Relaxed structures: Al0.375Ga0.625Sb/Al0.125Ga0.875Sb on InAs(001)

Each layer is strained to the substrate's lattice, and an alloy is one quasirandom cell.

A superlattice of the two layers (Al13Ga35Sb48), relaxed in r2SCAN:
96
Lattice="8.6069 0 0 0 8.6069 0 0 0 36.9519" pbc="T T T"
Ga 0.002 4.311 0.766
Ga 4.301 4.311 0.771
Al 0.003 8.598 0.776
Ga 4.301 8.6 0.771
Sb 2.151 4.31 2.307
Sb 6.455 4.308 2.303
Sb 2.163 8.596 2.321
Sb 6.444 8.598 2.317
Al 2.157 2.155 3.859
Al 6.449 2.155 3.859
Ga 2.159 6.446 3.855
Ga 6.448 6.447 3.852
Sb 0 2.15 5.404
Sb 4.303 2.162 5.418
Sb 4.304 6.447 5.402
Sb -0.001 6.456 5.387
Al -0.001 4.308 6.947
Ga 4.304 4.309 6.955
Al -0.001 8.602 6.954
Al 4.304 8.604 6.959
Sb 2.16 4.306 8.496
Sb 6.447 4.306 8.496
Sb 2.151 8.605 8.509
Sb 6.456 8.605 8.51
Ga 2.157 2.159 10.039
Ga 6.45 2.159 10.039
Ga 2.157 6.449 10.039
Ga 6.449 6.449 10.039
Sb 0 2.16 11.57
Sb 4.303 2.152 11.58
Sb 0 6.445 11.564
Sb 4.303 6.456 11.576
Ga 0 4.308 13.108
Ga 4.303 4.308 13.109
Al 0 8.601 13.112
Ga 4.303 8.603 13.113
Sb 2.154 4.308 14.644
Sb 6.453 4.308 14.645
Sb 2.16 8.6 14.657
Sb 6.447 8.6 14.659
Al 2.157 2.156 16.201
Al 6.45 2.156 16.202
Ga 2.158 6.447 16.19
Ga 6.449 6.447 16.194
Sb 0 2.159 17.746
Sb 0.003 6.448 17.723
Sb 4.301 6.452 17.738
Sb 4.303 2.156 17.76
Ga 0.002 4.312 19.28
Ga 4.301 4.312 19.287
Al 0.002 8.6 19.28
Ga 4.301 8.6 19.284
Sb 2.151 4.308 20.823
Sb 6.456 4.314 20.815
Sb 2.158 8.604 20.83
Sb 6.449 8.596 20.821
Ga 2.155 2.155 22.362
Al 6.453 2.153 22.359
Ga 2.155 6.454 22.364
Ga 6.452 6.452 22.362
Sb 0.008 2.152 23.902
Sb 4.297 2.155 23.906
Sb 0 6.456 23.896
Sb 4.304 6.454 23.9
Ga 0.003 -0.001 25.436
Ga 4.301 -0.001 25.437
Ga 0.003 4.306 25.435
Ga 4.301 4.306 25.436
Sb 6.455 0.001 26.969
Sb 2.154 4.306 26.968
Sb 6.453 4.304 26.965
Sb 2.152 8.606 26.972
Ga 2.154 2.156 28.502
Ga 6.453 2.156 28.501
Ga 2.155 6.453 28.501
Ga 6.453 6.453 28.501
Sb 0 2.16 30.032
Sb 4.303 2.152 30.04
Sb 0.003 6.448 30.029
Sb 4.301 6.456 30.038
Ga 0.002 4.306 31.57
Ga 4.302 4.306 31.571
Al 0.002 8.605 31.572
Ga 4.301 8.606 31.575
Sb 2.159 0.001 33.119
Sb 2.154 4.303 33.107
Sb 6.453 4.309 33.1
Sb 6.448 8.6 33.111
Al 6.452 2.155 34.649
Ga 6.45 6.449 34.643
Ga 2.157 6.45 34.644
Ga 2.158 2.157 34.651
Sb 0.008 2.157 36.189
Sb 4.297 2.155 36.199
Sb 0 6.448 36.171
Sb 4.303 6.452 36.182
